Relaxed point defects in Zn2Sn2Sb3P (C2)

Each is one defect in a periodic cell, named by the atoms that it adds and removes. Nearby atoms may have rearranged, and its site needn't be the most stable one. Unless it was free, the lattice is the bulk crystal's, which may come from another functional.

One interstitial H atom (HP4Sb12Sn8Zn8), relaxed in r2SCAN+rVV10 with the lattice free:
33
Lattice="2.7662 -6.1764 -5.5207 2.7626 6.1758 -5.5219 2.73 -0.0022 21.9877" pbc="T T T"
P 4.261 1.568 -8.015
Zn 4.831 -0.038 -6.366
Sb 2.834 4.63 -5.568
Sn 3.506 -3.252 -3.479
Sn 3.352 2.835 -3.416
Sn 6.32 -0.2 -2.164
Sb 4.084 -1.636 -1.258
Sb 4.05 4.495 -1.262
Zn 2.075 0.022 -0.935
Zn 4.836 -3.049 0.83
Zn 4.922 3.116 0.816
Sb 2.94 1.422 1.113
Sb 2.852 -4.731 1.19
P 5.495 -1.747 2.692
Sn 3.502 -0.237 3.305
Sb 4.032 1.575 5.418
Sb 4.171 -4.569 5.46
Sn 4.701 -0.205 7.519
P 2.75 -1.74 8.212
Sb 5.37 1.473 9.691
Sb 5.317 -4.753 9.823
Zn 3.284 -3.11 10.064
Zn 3.371 3.152 10.093
Zn 6.028 -0.448 11.28
Sb 4.053 -1.772 12.215
Sb 4.2 4.551 12.16
H 6.611 0.875 12.774
Sn 1.92 -0.181 13.127
Sn 4.773 2.863 14.346
Sn 4.93 -3.353 14.363
Sb 5.501 -1.477 16.42
Zn 3.472 -0.007 17.352
P 4.118 1.308 19.202

One interstitial Na atom (NaP8Sb24Sn16Zn16), relaxed in r2SCAN+rVV10 with the lattice free:
65
Lattice="0.0115 12.304 0.0193 -10.9949 6.133 -5.4544 5.5315 -12.2729 16.448" pbc="T T T"
P -5.506 4.387 -2.715
P -5.496 10.5 -2.714
Sn -7.488 5.899 -2.076
Sn -7.474 12.017 -2.1
Sb -2.772 13.684 -1.282
Sb -2.843 7.548 -1.18
Zn -4.835 3.074 -0.891
Zn -4.86 9.19 -0.851
Sb 0.005 4.646 0.031
Sb -6.882 7.699 0.032
Sb -6.922 13.82 0.026
Zn -1.91 -0.094 0.804
Zn -1.998 6.166 0.894
Sb -4.04 10.598 1.227
Na -4.165 1.408 1.34
Sb -4.007 4.511 1.265
Sn 0.594 2.829 2.126
Sn -6.274 5.915 2.149
Sn 0.622 8.966 2.165
Sn -6.383 11.952 2.187
P -1.417 1.335 2.73
P -1.37 7.464 2.772
Sn -3.333 8.991 3.424
Sn -3.275 2.99 3.587
Sb 1.262 -1.65 4.295
Sb -5.572 1.41 4.293
Sb 1.278 4.479 4.302
Sb -5.572 7.554 4.32
Zn -0.756 0.011 4.586
Zn -7.584 3.057 4.641
Zn -0.674 6.195 4.641
Sb -2.741 -1.511 5.506
Sb -2.67 4.741 5.673
Zn 2.103 -3.036 6.375
Zn -4.747 0.013 6.373
Zn 2.087 3.054 6.367
Zn -4.772 6.192 6.428
Sb -6.757 -1.649 6.691
Sb 0.079 1.4 6.677
Sb -6.736 4.474 6.702
Sb 0.131 7.586 6.726
Sn -2.122 -3.298 7.621
Sn -2.114 2.825 7.691
P 2.763 -1.751 8.241
P -4.107 1.308 8.252
P 2.678 4.318 8.285
P -4.089 7.492 8.277
Sn -6.034 -3.249 8.877
Sn 0.778 -0.235 8.855
Sn -6.075 2.831 8.883
Sn 0.766 5.924 8.904
Sb -1.451 -1.657 9.798
Sb -1.451 4.495 9.848
Zn -3.452 0.012 10.123
Zn -3.434 6.187 10.138
Zn 3.402 3.047 10.152
Sb 1.393 -4.579 10.981
Sb 1.368 1.557 10.977
Sb -5.387 4.588 11.005
Zn -0.618 -3.069 11.863
Zn -0.611 3.085 11.908
Sb -2.628 -4.726 12.198
Sb -2.617 1.416 12.199
Sn 1.996 -0.262 13.047
Sn 2.007 -6.368 13.094

One interstitial Ag atom (AgP8Sb24Sn16Zn16), relaxed in r2SCAN+rVV10 with the lattice free:
65
Lattice="-0.0207 -12.2806 -0.0089 -11.0054 6.1178 -5.4643 16.454 -12.2571 -5.5409" pbc="T T T"
Sb 5.452 -13.793 -10.997
Zn 3.458 -6.13 -10.158
Zn 3.458 -12.263 -10.141
Sn 6.066 -15.588 -8.89
Sn -0.844 -12.551 -8.883
Sn 6.043 -9.453 -8.88
Sn -0.963 -6.504 -8.827
P 4.068 -10.971 -8.256
P 4.112 -4.828 -8.258
P -2.919 -8.014 -8.194
P -2.793 -1.783 -8.224
Sn 8.965 -12.551 -7.672
Sn 8.937 -18.649 -7.635
Sn 2.098 -9.445 -7.619
Sn 2.166 -3.276 -7.559
Sb 13.68 -10.855 -6.886
Sb 13.591 -17.006 -6.747
Sb 6.723 -13.948 -6.71
Sb -0.14 -10.893 -6.725
Sb -7.063 -7.835 -6.656
Sb 6.729 -7.81 -6.708
Sb -0.123 -4.765 -6.74
Sb -7.004 -1.693 -6.677
Zn 11.608 -21.443 -6.496
Zn 11.578 -15.359 -6.414
Zn 4.727 -12.274 -6.395
Zn 4.714 -6.161 -6.393
Zn -2.126 -3.107 -6.381
Zn -2.168 -9.275 -6.34
Sb 9.562 -16.863 -5.52
Sb 2.717 -13.765 -5.453
Sb 16.427 -13.79 -5.541
Sb 9.503 -10.762 -5.524
Sb 2.703 -7.661 -5.503
Sb -4.144 -4.612 -5.497
Sb -4.174 1.519 -5.487
Zn 7.52 -15.389 -4.651
Zn 0.676 -12.262 -4.628
Zn 7.534 -9.184 -4.611
Zn 0.701 -6.13 -4.636
Zn -6.162 -3.116 -4.623
Zn -6.175 3.035 -4.6
Ag 12.144 -10.826 -4.445
Sb 12.441 -20.045 -4.342
Sb 12.373 -13.923 -4.336
Sb 5.557 -10.888 -4.311
Sb -1.311 -7.792 -4.335
Sb -8.176 -4.767 -4.285
Sb 5.531 -4.755 -4.322
Sb -1.282 -1.687 -4.325
Sb -8.183 1.38 -4.279
Sn 3.336 -9.448 -3.394
Sn -3.55 -6.397 -3.377
Sn 3.323 -3.32 -3.362
Sn -3.558 -0.315 -3.429
P 1.362 -10.968 -2.769
P -5.551 -7.905 -2.767
P 1.343 -4.838 -2.759
P -5.522 -1.818 -2.747
Sn -0.558 -9.391 -2.155
Sn 6.178 -12.532 -2.115
Sn 6.231 -6.381 -2.143
Sn -0.633 -3.318 -2.133
Zn 1.952 -12.272 -0.884
Zn 2.004 -6.139 -0.894

One interstitial F atom (FP8Sb24Sn16Zn16), relaxed in r2SCAN+rVV10 with the lattice free:
65
Lattice="0 -12.2311 0 5.3871 6.1155 -10.9587 5.5779 -12.2311 16.4535" pbc="T T T"
Sn 5.99 -3.291 -8.874
Sn 5.992 2.833 -8.872
Sb 6.649 -7.773 -6.683
Sb 6.661 -1.674 -6.677
Zn 4.646 -6.066 -6.351
Zn 4.701 0.054 -6.383
Zn 7.514 -9.148 -4.614
Zn 7.538 -3.052 -4.602
Sb 5.583 -4.733 -4.286
Sb 5.536 1.401 -4.287
Sn 3.249 -3.355 -3.564
Sn 3.286 -9.422 -3.388
P 8.164 -7.86 -2.749
P 8.152 -1.744 -2.747
Sn 6.211 -6.338 -2.104
Sn 6.162 -0.251 -2.109
Sb 3.952 -1.746 -1.276
Sb 3.971 -7.778 -1.213
Zn 8.777 -9.167 -0.894
Zn 1.975 -6.104 -0.887
Zn 8.801 -3.032 -0.883
Zn 2.017 -0.028 -0.901
Sb 6.787 -10.685 -0.008
Sb 6.81 -4.557 0.007
Zn 4.8 -9.158 0.87
Zn 4.804 -3.015 0.852
Sb 2.825 -10.848 1.171
Sb 2.832 -4.72 1.173
Sn 7.43 -12.463 2.099
Sn 7.436 -6.345 2.105
P 5.464 -13.982 2.731
P 5.464 -7.865 2.731
Sn 3.498 -12.463 3.363
Sn 3.492 -6.345 3.357
Sb 8.103 -10.848 4.291
Sb 8.097 -4.72 4.289
Zn 6.124 -15.246 4.61
Zn 6.128 -9.158 4.592
Sb 4.118 -16.788 5.455
Sb 10.943 -13.732 5.483
Sb 4.141 -10.685 5.47
Sb 10.95 -7.617 5.474
Zn 8.953 -18.335 6.349
Zn 8.911 -12.259 6.364
Sb 6.976 -13.977 6.739
Sb 6.957 -7.778 6.676
Sn 4.766 -12.482 7.572
Sn 4.718 -6.338 7.566
P 9.622 -17.049 8.192
P 9.608 -10.929 8.191
Sn 7.642 -9.422 8.85
Sn 7.679 -15.586 9.026
Sb 5.345 -16.964 9.748
Sb 5.393 -10.83 9.749
Sb 8.253 -19.885 10.958
F 8.253 -16.751 10.958
Sb 8.253 -13.604 10.958
Zn 6.282 -18.297 11.813
Zn 6.227 -12.178 11.845
Sb 4.279 -20.004 12.145
Sb 4.267 -13.905 12.139
P 6.884 -17.049 13.724
P 6.898 -10.929 13.724
Sn 4.936 -21.629 14.334
Sn 4.938 -15.523 14.336

One interstitial O atom (OP8Sb24Sn16Zn16), relaxed in r2SCAN+rVV10 with the lattice free:
65
Lattice="-0.015 12.2784 -0.0423 -5.4134 6.1084 10.9848 5.5574 12.2151 16.4703" pbc="T T T"
Sn 0.599 2.815 2.023
Sn 0.618 8.971 2.073
P -1.355 13.581 2.704
Sb 1.242 4.536 4.11
Sb 1.305 10.613 4.242
Zn -0.737 6.19 4.576
Zn -0.693 12.279 4.58
Sb -2.628 4.554 5.512
Sb -2.699 10.759 5.455
Sb 0.118 7.579 6.64
Sb 0.161 13.638 6.668
Sn -2.1 8.982 7.584
Sn -2.051 15.061 7.588
P -4.045 13.564 8.199
P -4.029 7.426 8.253
Sn 0.794 18.22 8.757
Sn 0.868 12.028 8.863
Sb -1.374 16.733 9.734
Sb -1.379 10.603 9.758
Zn -3.376 6.099 10.112
Zn -3.397 12.249 10.064
Sb -5.403 16.87 10.943
Sb 1.44 7.668 10.963
Sb 1.401 13.683 11.104
Zn -0.572 9.181 11.837
Zn -0.564 15.336 11.818
Sb -2.565 13.667 12.125
Sb -2.567 19.778 12.136
Sn 2.038 18.156 13.041
Sn 2.031 11.908 13.172
P 0.093 16.623 13.685
P 0.052 10.416 13.757
Sn -1.873 12.023 14.299
Sn -1.875 18.141 14.315
Sb 2.725 19.768 15.233
Sb 2.741 13.618 15.283
Zn 0.756 15.316 15.545
Zn 0.712 21.415 15.584
Sb -1.271 13.831 16.403
Sb -1.289 19.911 16.443
Zn -3.384 21.442 16.984
Zn -3.279 15.335 17.309
Zn 3.553 18.362 17.31
Zn 3.559 24.485 17.314
Sb 1.557 16.697 17.643
Sb 1.535 22.846 17.63
Sn -0.679 24.342 18.476
Sn -0.67 18.129 18.577
P -2.746 22.805 18.789
P -2.612 16.586 19.209
P 4.187 19.691 19.166
Sn 2.255 15.057 19.827
Sn 2.221 21.21 19.81
O -2.408 21.684 19.797
Sb 0.019 25.904 20.706
Sb 0.19 19.58 20.812
Zn -1.96 15.29 21.083
Zn -1.811 21.04 21.496
Zn 0.876 24.51 22.778
Zn 0.955 18.235 22.917
Sb -1.131 16.662 23.178
Sb -1.112 22.846 23.18
Sn -0.457 21.158 25.32
Sn -0.457 27.298 25.301
Sb 0.145 22.949 27.405

One interstitial Co atom (CoP8Sb24Sn16Zn16, net moment 2 μB), relaxed in r2SCAN+rVV10 with the lattice free:
65
Lattice="0.0132 -12.2639 -0.0023 5.445 6.1245 -11.0002 5.5432 -12.267 16.459" pbc="T T T"
Sb 5.452 -1.528 -10.995
Sn 6.12 -3.335 -8.913
Sn 6.073 2.811 -8.881
P 4.198 -4.924 -8.317
P 4.102 1.282 -8.267
Sb 6.778 -7.825 -6.705
Sb 6.725 -1.699 -6.708
Zn 4.769 -6.176 -6.397
Zn 4.714 -0.024 -6.406
Zn 7.584 -9.256 -4.65
Zn 7.586 -3.085 -4.636
Sb 5.561 -4.729 -4.341
Sb 5.559 1.361 -4.33
Sn 3.374 -9.425 -3.405
Sn 3.311 -3.314 -3.414
P 8.185 -7.906 -2.788
P 1.391 -4.879 -2.753
P 1.391 1.343 -2.692
Sn 6.222 -6.367 -2.157
Sn 6.259 -0.254 -2.141
Sb 4.029 -7.816 -1.205
Sb 4.021 -1.681 -1.233
Zn 2.024 -6.164 -0.872
Zn 8.839 -3.081 -0.89
Zn 2.031 -0.023 -0.866
Sb 6.924 -10.714 -0.044
Sb 6.835 -4.584 -0.045
Sb 0.028 -1.543 -0.01
Zn 4.911 -9.209 0.852
Zn 4.834 -3.072 0.852
Sb 2.913 -10.877 1.169
Sb 2.849 -4.747 1.189
Sn 7.489 -12.51 2.085
Sn 7.404 -6.329 2.104
P 5.517 -14.034 2.708
P 5.481 -7.899 2.739
Sn 3.548 -12.52 3.347
Sn 3.504 -6.38 3.372
Sb 8.137 -10.878 4.281
Sb 8.145 -4.736 4.29
Zn 6.154 -15.331 4.578
Zn 6.153 -9.184 4.605
Sb 4.147 -10.717 5.45
Sb 4.163 -16.858 5.474
Zn 9.005 -18.473 6.302
Zn 8.986 -12.286 6.337
Sb 6.992 -13.956 6.67
Sb 6.968 -7.823 6.706
Sn 4.719 -12.539 7.555
Sn 4.745 -6.361 7.612
P 2.785 -7.903 8.231
Sn 7.771 -15.682 8.749
Sn 7.67 -9.499 8.854
Sb 5.486 -16.945 9.773
Sb 5.394 -10.907 9.762
Zn 3.456 -15.285 10.083
Co 5.655 -13.623 10.11
Sb 8.28 -19.927 10.93
Sb 8.214 -13.836 10.863
Zn 6.275 -18.416 11.83
Zn 6.197 -12.204 12.012
Sb 4.272 -20.069 12.161
Sb 4.185 -13.965 12.284
Sn 4.935 -21.693 14.351
Sn 4.978 -15.651 14.391

One interstitial C atom (CP8Sb24Sn16Zn16, net moment 2 μB), relaxed in r2SCAN+rVV10 with the lattice free:
65
Lattice="0 -12.4128 0 5.3816 6.2063 -10.9335 5.5387 -12.4127 16.3996" pbc="T T T"
Sn 6 -3.315 -8.82
Sn 5.992 2.887 -8.845
Sb 6.67 -7.844 -6.709
Sb 6.666 -1.66 -6.627
Zn 4.612 -6.249 -6.428
Zn 4.685 0.056 -6.344
Sb 2.753 -1.529 -5.436
Zn 7.412 -3.388 -4.795
Zn 7.492 -9.22 -4.633
Sb 5.41 -4.941 -4.306
Sb 5.482 1.551 -4.334
Sn 3.272 -9.48 -3.367
Sn 3.352 -3.326 -3.341
P 1.362 -4.841 -2.722
P 1.362 1.36 -2.712
Sn 6.277 -12.379 -2.14
Sn 6.198 -6.466 -2.094
Sb 3.964 -7.869 -1.175
Sb 4.126 -1.608 -1.248
Zn 1.991 -6.171 -0.868
Zn 2.046 -0.002 -0.885
Sb 0.003 -7.729 -0.002
Sb 0.003 -1.504 -0.002
Sb 6.807 -10.701 0.062
Sb 6.773 -4.722 0.061
Zn 4.829 -3.072 0.823
Zn 4.773 -9.251 0.919
Sb 2.826 -10.975 1.181
Sb 2.836 -4.759 1.188
Sn 7.43 -12.6 2.071
Sn 7.387 -6.474 2.173
P 5.507 -14.18 2.671
P 5.419 -7.973 2.791
Sn 3.539 -12.68 3.289
Sn 3.496 -6.394 3.39
Sb 8.091 -10.966 4.274
Sb 8.101 -4.769 4.281
Zn 6.154 -15.457 4.543
Zn 6.097 -9.279 4.639
Sb 4.119 -16.908 5.4
Sb 4.153 -10.928 5.4
Zn 8.881 -18.622 6.347
Zn 8.936 -12.378 6.33
Sb 6.962 -14.075 6.637
Sb 6.8 -7.815 6.71
Sn 4.65 -18.585 7.602
Sn 4.728 -12.672 7.556
P 9.564 -17.259 8.174
P 2.772 -14.185 8.198
P 9.564 -11.047 8.184
P 2.772 -8.782 8.198
C 2.772 -7.062 8.198
Sn 7.654 -15.686 8.829
Sn 7.574 -9.533 8.803
Sb 5.444 -17.068 9.796
Sb 5.516 -11.148 9.768
Zn 3.435 -15.426 10.095
Zn 3.515 -9.595 10.257
Sb 8.173 -20.148 10.898
Zn 6.242 -18.563 11.806
Zn 6.314 -12.456 11.89
Sb 4.26 -20.279 12.089
Sb 4.257 -14.051 12.17
Sn 4.926 -21.934 14.282
Sn 4.934 -15.732 14.307

One interstitial N atom (NP8Sb24Sn16Zn16, net moment 1 μB), relaxed in r2SCAN+rVV10 with the lattice free:
65
Lattice="0.0349 12.2306 0.0199 -10.9047 6.075 -5.4092 5.3871 -12.1879 16.4756" pbc="T T T"
Sn -10.138 8.969 -3.43
P -5.427 10.458 -2.682
P -5.491 4.325 -2.635
Sn -7.48 5.853 -2.037
Sn -7.407 11.965 -2.042
Sb -2.803 7.47 -1.155
Sb -2.812 13.617 -1.195
Zn -4.846 3.03 -0.757
Zn -4.795 9.147 -0.813
Sb -6.9 1.552 0.048
Sb -6.778 7.598 0.084
Zn -1.94 12.022 0.655
Zn -1.993 6.059 0.93
Zn -8.769 9.137 0.951
Sb -3.999 10.553 1.273
Sb -3.92 4.317 1.358
Sn -6.176 5.799 2.201
Sn 0.587 8.948 2.16
Sn -6.222 12.011 2.192
P -1.049 1.146 2.293
P -8.206 4.335 2.802
P -1.36 7.394 2.781
P -8.166 10.454 2.824
Sn -3.339 8.885 3.433
N -1.952 1.371 3.63
Sn -3.47 2.784 3.712
Sb 1.076 -1.517 4.277
Sb 1.278 4.433 4.275
Sb -5.717 1.339 4.431
Sb -5.571 7.475 4.371
Zn -0.717 6.104 4.657
Zn -7.567 9.144 4.7
Zn -1.041 0.093 4.862
Sb -2.87 -1.624 5.597
Sb -2.747 4.686 5.645
Zn 1.982 -2.973 6.312
Zn -4.83 -0.067 6.459
Zn -4.788 6.127 6.498
Sb 0.08 7.523 6.736
Sb -6.836 -1.705 6.797
Sb 0.097 1.452 6.762
Sb -6.774 4.428 6.779
Sn -2.193 -3.343 7.712
Sn -2.134 2.854 7.701
P -4.082 1.278 8.248
P -4.142 7.403 8.368
Sn 0.752 -0.22 8.896
Sn -6.08 2.724 8.902
Sn 0.772 5.887 8.905
Sn -6.119 -3.29 8.984
Sb -1.468 -1.646 9.834
Sb -1.44 4.464 9.882
Zn 3.267 -3.015 10.11
Zn -3.444 0.049 10.143
Zn -3.448 6.105 10.203
Sb 1.323 -4.569 11.017
Sb -5.458 -1.421 11.002
Sb 1.321 1.568 11.011
Sb -5.415 4.488 10.979
Zn -0.624 -3.025 11.908
Zn -0.669 3.067 11.978
Sb -2.574 -4.716 12.202
Sb -2.695 1.427 12.272
Sn 1.917 -0.213 13.118
Sn 1.858 -6.349 13.16

One interstitial B atom (BP8Sb24Sn16Zn16, net moment 1 μB), relaxed in r2SCAN+rVV10 with the lattice free:
65
Lattice="0 -12.3777 0 5.4111 6.1888 -10.9597 5.5368 -12.3777 16.4228" pbc="T T T"
Sn 5.976 -3.132 -8.867
Sn 6.012 2.847 -8.882
Sb 6.827 -8.011 -6.67
Sb 6.732 -1.561 -6.682
Zn 4.714 0.071 -6.347
Zn 4.818 -6.496 -6.078
Sb 5.55 -4.718 -4.318
Sb 5.535 1.459 -4.272
Sn 3.313 -3.269 -3.423
Sn 3.282 -9.554 -3.315
P 1.396 -4.857 -2.819
Sn 6.212 -6.39 -2.14
Sn 6.219 -0.21 -2.127
Sb 4.002 -7.842 -1.21
Sb 3.994 -1.648 -1.22
Zn 2.043 -6.128 -0.941
Zn 2.004 0.038 -0.85
Sb 0.051 -1.609 -0.1
Sb 6.825 -10.783 -0.027
Sb 6.826 -4.601 -0.027
Zn 4.83 -3.053 0.848
Zn 4.807 -9.272 0.853
Sb 2.75 -10.88 1.204
Sb 2.845 -4.739 1.155
Sn 7.432 -12.588 2.074
Sn 7.439 -6.39 2.087
P 5.463 -14.108 2.708
P 5.466 -7.918 2.691
Sn 3.474 -12.589 3.315
Sn 3.539 -6.358 3.343
Sb 8.116 -10.919 4.219
Sb 8.101 -17.096 4.265
Zn 6.046 -9.327 4.491
Zn 6.109 -15.395 4.598
Sb 4.063 -10.807 5.423
Sb 4.177 -16.996 5.483
Zn 8.833 -6.496 6.025
Zn 8.937 -12.307 6.293
Zn 2.131 -9.206 6.308
Zn 2.193 -15.516 6.415
Sb 6.919 -13.938 6.629
Sb 6.824 -8.011 6.617
Sn 4.701 -12.547 7.563
Sn 4.766 -6.4 7.592
P 9.594 -18.319 8.185
B 9.594 -16.527 8.185
P 2.774 -14.107 8.215
P 9.594 -11.046 8.185
P 2.777 -7.919 8.198
Sn 7.675 -15.509 8.814
Sn 7.639 -9.53 8.829
Sb 5.49 -17.068 9.703
Sb 5.395 -10.928 9.751
Zn 3.433 -15.461 10.053
Zn 3.41 -9.242 10.059
Sb 8.189 -20.176 11.006
Sb 8.221 -13.772 10.97
Zn 6.235 -18.528 11.757
Zn 6.197 -12.317 11.847
Sb 4.246 -20.214 12.126
Sb 4.238 -14.031 12.116
P 6.844 -11.046 13.726
Sn 4.958 -15.742 14.221
Sn 4.927 -21.835 14.329
Sb 5.556 -19.961 16.359
